Relaxed surfaces of Sr2Sb (I4/mmm)

Miller indices refer to the conventional cell with roughly a = 5.1 Å, c = 17.8 Å. A slab's termination, or an adsorbate's site, needn't be the most stable one. Unless it was free, the lattice is the bulk crystal's, which may come from another functional.

A (103) slab (16 Sb and 32 Sr atoms), relaxed in r2SCAN+rVV10:
48
Lattice="5.0083 0 0 0 23.2505 0 0 0 30.6884" pbc="T T F"
Sr 0 2.022 7.157
Sr 0 5.605 8.246
Sr 2.504 16.909 8.489
Sb 2.504 3.511 9.125
Sr 0 11.9 9.185
Sr 2.504 22.956 9.219
Sb 0 15.157 9.5
Sb 0 8.15 10.08
Sb 2.504 19.661 10.224
Sr 2.504 9.981 11.24
Sr 0 21.544 11.411
Sr 0 2.339 11.491
Sr 2.504 5.994 11.451
Sr 0 17.62 11.648
Sr 2.504 14.02 11.664
Sb 2.504 0.228 12.922
Sb 0 11.868 12.964
Sr 0 8.488 13.373
Sr 2.504 20.088 13.522
Sb 0 4.883 13.739
Sb 2.504 16.554 13.942
Sr 2.504 2.71 15.181
Sr 2.504 6.755 15.247
Sr 0 14.328 15.3
Sr 2.504 10.839 15.388
Sr 0 18.411 15.441
Sr 0 22.456 15.508
Sb 0 8.612 16.747
Sb 2.504 20.284 16.95
Sr 0 5.078 17.167
Sr 2.504 16.679 17.315
Sb 2.504 13.298 17.725
Sb 0 1.688 17.767
Sr 2.504 7.546 19.04
Sr 0 11.146 19.024
Sr 0 19.173 19.237
Sr 2.504 22.827 19.197
Sr 2.504 3.622 19.277
Sr 0 15.186 19.448
Sb 0 5.505 20.465
Sb 2.504 17.017 20.608
Sb 2.504 10.009 21.188
Sr 0 2.21 21.469
Sr 2.504 13.266 21.503
Sb 0 21.655 21.564
Sr 0 8.257 22.199
Sr 2.504 19.562 22.442
Sr 2.504 23.145 23.531

A (101) slab (6 Sb and 12 Sr atoms), relaxed in r2SCAN+rVV10 with the first 6 atoms held:
18
Lattice="5.0083 0 0 -2.5042 9.2185 0 0 0 29.0025" pbc="T T F"
Sr 0 7.858 12.52
Sr 0 1.677 13.377
Sb 0 4.875 14.28
Sr 2.504 7.178 14.93
Sb 2.504 0.262 15.58
Sr 2.504 3.46 16.483
Sr 0 8.755 7.25
Sr 0 2.946 8.875
Sb 0 6.182 9.572
Sr 2.504 8.39 9.978
Sb 2.504 1.592 10.694
Sr 2.504 4.834 11.694
Sr 0 6.414 17.451
Sr 0 0.271 18.12
Sb 0 3.533 19.212
Sb 0 8.232 20.155
Sr 2.504 6.083 20.282
Sr 2.504 2.073 20.832

A (213) slab (20 Sb and 40 Sr atoms), relaxed in r2SCAN+rVV10:
60
Lattice="11.1989 0 0 -2.2398 18.9733 0 0 0 25.8731" pbc="T T F"
Sr -0.253 18.969 7.29
Sr 2.448 15.346 8.097
Sr 3.537 5.648 8.293
Sr 4.088 9.479 8.534
Sb 6.49 6.924 8.723
Sr 3.246 18.93 8.658
Sb 5.504 16.446 8.802
Sb 3.504 2.607 9.129
Sb 2.515 12.305 9.113
Sr 9.112 0.384 9.423
Sr 7.788 9.839 9.543
Sr 6.676 3.85 10.031
Sr 9.952 6.586 9.997
Sr 5.57 13.4 10.005
Sr 8.863 16.091 9.958
Sr 0.089 10.456 10.279
Sb 2.137 7.611 10.59
Sb 1.051 17.165 10.646
Sr 1.138 0.91 10.741
Sb 8.89 12.917 11.035
Sb 10.042 3.471 11.13
Sr 3.336 10.707 11.886
Sr 1.15 14.036 11.859
Sr 2.269 4.508 12.01
Sr 5.578 7.369 11.954
Sr 4.472 16.864 11.986
Sr 4.427 1.206 12.058
Sb 8.953 8.461 12.589
Sb 7.849 17.958 12.603
Sr 7.862 1.564 12.901
Sr 6.697 11.095 12.972
Sb 5.606 4.198 13.284
Sb 4.47 13.675 13.27
Sr -1.067 11.453 13.815
Sr 8.98 5.291 13.919
Sr 1.091 8.151 13.863
Sr 7.847 14.769 13.887
Sr 0.024 1.952 13.987
Sr -0.03 17.597 14.014
Sb 4.516 9.189 14.743
Sb 3.429 18.716 14.838
Sr 2.221 11.749 15.133
Sb 0.068 14.468 15.227
Sb 1.222 5.048 15.283
Sr 3.271 2.204 15.595
Sr 7.882 8.81 15.842
Sr 4.607 6.074 15.876
Sr 3.456 15.542 15.915
Sr 6.749 18.232 15.868
Sr 6.77 2.82 16.33
Sr 5.447 12.275 16.45
Sb -0.144 10.053 16.744
Sb 0.845 0.355 16.76
Sb 8.068 5.735 17.15
Sb 6.815 15.187 17.071
Sr 9.073 12.703 17.216
Sr 10.471 3.18 17.339
Sr -0.177 7.012 17.58
Sr -1.328 16.287 17.777
Sr 1.373 12.664 18.583

A (103) slab (8 Sb and 16 Sr atoms), relaxed in r2SCAN+rVV10 with the first 9 atoms held:
24
Lattice="5.0083 0 0 -2.5042 11.6253 0 0 0 30.5597" pbc="T T F"
Sb 2.504 0.208 13.068
Sr 0 8.389 13.433
Sb 0 4.945 13.798
Sr 2.504 2.744 15.216
Sr 2.504 6.771 15.344
Sr 2.504 10.798 15.473
Sb 0 8.596 16.89
Sr 0 5.152 17.255
Sb 0 1.708 17.62
Sr 0 2.05 7.164
Sr 0 5.609 8.304
Sb 2.504 3.523 9.205
Sr 0 11.456 9.266
Sb 0 8.137 10.17
Sr 2.504 9.983 11.434
Sr 2.504 5.981 11.524
Sr 0 2.358 11.578
Sr 0 11.2 19.044
Sr 2.504 7.535 19.162
Sr 2.504 3.614 19.365
Sb 0 5.463 20.573
Sb 2.504 10.088 21.226
Sr 0 1.754 21.452
Sr 0 8.304 22.214

A (112) slab (10 Sb and 20 Sr atoms), relaxed in r2SCAN+rVV10:
30
Lattice="7.0828 0 0 0 9.5525 0 0 0 30.0713" pbc="T T F"
Sb 0 0.814 7.967
Sr 3.541 1.561 8.192
Sr 1.787 7.609 8.244
Sr 5.296 7.609 8.244
Sr 0 3.834 9.134
Sb 3.541 4.699 9.238
Sb 3.541 9.109 10.986
Sr 0 0.269 11.302
Sr 1.788 6.268 11.704
Sr 5.295 6.268 11.704
Sr 3.541 2.675 12.251
Sb 0 3.39 12.548
Sb 0 7.828 14.268
Sr 3.541 8.54 14.543
Sr 1.771 4.957 15.036
Sr 5.312 4.957 15.036
Sr 0 1.375 15.529
Sb 3.541 2.086 15.803
Sb 3.541 6.525 17.523
Sr 0 7.239 17.82
Sr 1.753 3.646 18.367
Sr 5.33 3.646 18.367
Sr 3.541 0.094 18.769
Sb 0 0.806 19.085
Sb 0 5.216 20.833
Sr 3.541 6.081 20.937
Sr 1.755 2.306 21.828
Sr 5.328 2.306 21.828
Sr 0 8.353 21.88
Sb 3.541 9.101 22.105

A (314) slab (14 Sb and 28 Sr atoms), relaxed in r2SCAN+rVV10 with the first 18 atoms held:
42
Lattice="9.5525 0 0 2.6258 15.6185 0 0 0 27.0169" pbc="T T F"
Sr 6.621 13.341 11.544
Sb 6.018 5.412 11.8
Sr 8.896 7.337 11.859
Sb 2.222 9.262 11.918
Sr 10.209 15.147 11.859
Sr 1.619 1.334 12.175
Sr 5.308 8.744 13.035
Sb 4.705 0.815 13.292
Sr 7.583 2.74 13.351
Sb 0.909 4.665 13.409
Sr 8.896 10.549 13.351
Sr 2.931 12.355 13.666
Sr 3.995 4.146 14.527
Sr 7.583 5.952 14.842
Sb 6.018 11.836 14.784
Sr 8.896 13.761 14.842
Sb 9.149 0.068 14.901
Sr 1.619 7.758 15.158
Sr 5.605 15.334 8.189
Sr 8.81 0.667 8.63
Sb 8.567 14.769 9.017
Sb 2.081 2.7 9.107
Sr 4.262 10.601 9.712
Sr 9.942 11.844 9.944
Sr 8.845 4.224 9.99
Sr 5.205 2.303 10.261
Sb 3.47 13.775 10.285
Sb 7.231 10.079 10.577
Sr 2.86 5.793 10.869
Sr 5.375 15.301 15.919
Sb 4.738 7.272 16.278
Sb 10.523 11.043 16.253
Sr 9.94 3.209 16.457
Sr 7.725 9.172 16.465
Sr 6.206 1.184 16.679
Sr 4.101 10.462 17.181
Sb 3.446 2.791 17.548
Sb 9.121 6.39 17.831
Sr 6.208 4.68 18.084
Sr 8.067 12.443 18.205
Sr 2.707 5.85 18.661
Sr 6.692 7.991 19.826

A (312) slab (14 Sb and 28 Sr atoms), relaxed in r2SCAN+rVV10:
42
Lattice="9.5525 0 0 4.3009 14.9416 0 0 0 25.4729" pbc="T T F"
Sr 9.505 0.359 7.723
Sr 6.302 7.913 7.693
Sb 10.518 3.564 7.949
Sr 8.528 11.545 8.171
Sr 3.788 4.771 8.641
Sb 11.523 12.732 8.583
Sr 4.713 10.995 9.161
Sr 7.683 3.527 9.329
Sr 9.926 6.657 9.52
Sb 6.564 13.888 9.514
Sb 3.436 7.866 10.008
Sr 5.302 0.096 10.076
Sb 7.867 9.376 10.713
Sr 1.602 2.214 10.984
Sr 6.307 6.397 11.131
Sr 13.196 13.853 11.146
Sr 10.953 10.565 11.395
Sb 4.764 3.299 11.496
Sb 9.14 4.888 12.321
Sr 7.204 12.497 12.487
Sr 7.583 1.826 12.736
Sr 4.957 9.297 12.736
Sr 2.71 6.096 12.986
Sb 10.327 13.705 13.152
Sb 0.85 0.353 13.977
Sr 8.514 8.029 14.078
Sr 6.271 4.741 14.326
Sr 3.608 12.196 14.342
Sr 4.012 1.438 14.489
Sb 11.6 9.218 14.76
Sr 9.864 3.556 15.397
Sb 6.479 10.727 15.465
Sb 3.351 4.706 15.959
Sr 9.541 11.937 15.953
Sr 7.483 0.125 16.144
Sr 5.202 7.598 16.312
Sr 6.127 13.822 16.832
Sb 7.944 5.862 16.89
Sr 10.939 7.048 17.302
Sb 4.648 0.088 17.524
Sr 5.662 3.293 17.75
Sr 3.612 10.681 17.78

A (215) slab (12 Sb and 24 Sr atoms), relaxed in r2SCAN+rVV10 with the first 15 atoms held:
36
Lattice="11.1989 0 0 -5.5995 10.4911 0 0 0 27.1833" pbc="T T F"
Sr -3.36 10.213 11.488
Sr 3.36 3.586 11.698
Sr 4.48 7.451 11.907
Sb 5.599 0.965 12.028
Sr 6.719 4.184 12.645
Sb -3.36 7.403 13.262
Sr 8.959 0.917 13.382
Sr -1.12 4.782 13.592
Sr 0 8.646 13.801
Sb 1.12 2.161 13.922
Sr 2.24 5.38 14.539
Sb 3.36 8.598 15.156
Sr 4.48 2.113 15.276
Sr 5.599 5.977 15.486
Sr -4.48 9.842 15.695
Sr 5.983 8.166 8.236
Sb -2.15 9.058 8.544
Sr 4.02 1.752 8.552
Sr 7.652 2.313 9.618
Sb 5.708 5.074 9.56
Sr 0.949 9.033 9.822
Sr -2.233 6.311 10.22
Sb 4.26 10.253 10.158
Sr 0.12 2.812 10.451
Sb 1.068 6.184 11.48
Sb 7.895 3.306 15.713
Sr -2.357 6.534 16.513
Sr -0.004 3.206 17
Sb -1.026 9.854 17.063
Sr 8.029 0.444 17.409
Sb 3.243 4.612 17.597
Sr 1.065 7.21 17.77
Sr 4.659 7.728 18.525
Sb 0.154 0.375 18.751
Sr 3.128 1.78 19.026
Sr -2.904 8.658 19.597

A (316) slab (16 Sb and 32 Sr atoms), relaxed in r2SCAN+rVV10 with the first 20 atoms held:
48
Lattice="11.8919 0 0 -3.4549 13.4033 0 0 0 27.7774" pbc="T T F"
Sr -1.3 10.176 11.7
Sr 1.3 1.053 11.888
Sb 6.943 3.115 12.061
Sr 10.31 3.803 12.493
Sr 2.637 10.505 12.493
Sb 1.785 4.491 12.924
Sr 7.428 6.553 13.097
Sr 6.573 10.834 13.285
Sb 0.324 12.896 13.457
Sr 7.146 0.18 13.889
Sr -0.527 6.882 13.889
Sb 10.513 0.868 14.32
Sr 4.264 2.93 14.493
Sr 3.409 7.211 14.681
Sb 9.052 9.273 14.853
Sr 8.201 3.259 15.285
Sr 0.527 9.961 15.285
Sb 3.894 10.649 15.716
Sr -2.355 12.711 15.889
Sr 0.246 3.588 16.077
Sr 2.995 7.965 7.63
Sr -1.269 12.367 8.289
Sb 2.849 1.973 9.055
Sr 0.46 4.157 9.324
Sb 1.352 10.52 9.322
Sr 4.74 10.823 9.445
Sr 7.565 8.291 9.456
Sb 8.007 11.565 10.165
Sr 5.263 0.441 10.509
Sr 4.285 4.592 10.603
Sr 9.444 0.815 10.774
Sb 10.088 6.755 10.818
Sr 1.466 7.443 10.95
Sb 4.898 8.072 11.534
Sb 5.886 5.705 16.406
Sr 1.567 12.976 16.796
Sb 0.659 7.005 16.989
Sr 9.266 6.193 17.116
Sr 6.564 9.236 17.12
Sr 5.644 13.308 17.301
Sb 2.787 2.151 17.71
Sr 3.113 5.414 18.225
Sb 9.482 3.133 18.316
Sr -1.427 9.549 18.262
Sr 6.222 2.918 18.454
Sb 8.222 11.869 18.864
Sr -0.029 1.633 19.666
Sr -0.482 12.979 19.96
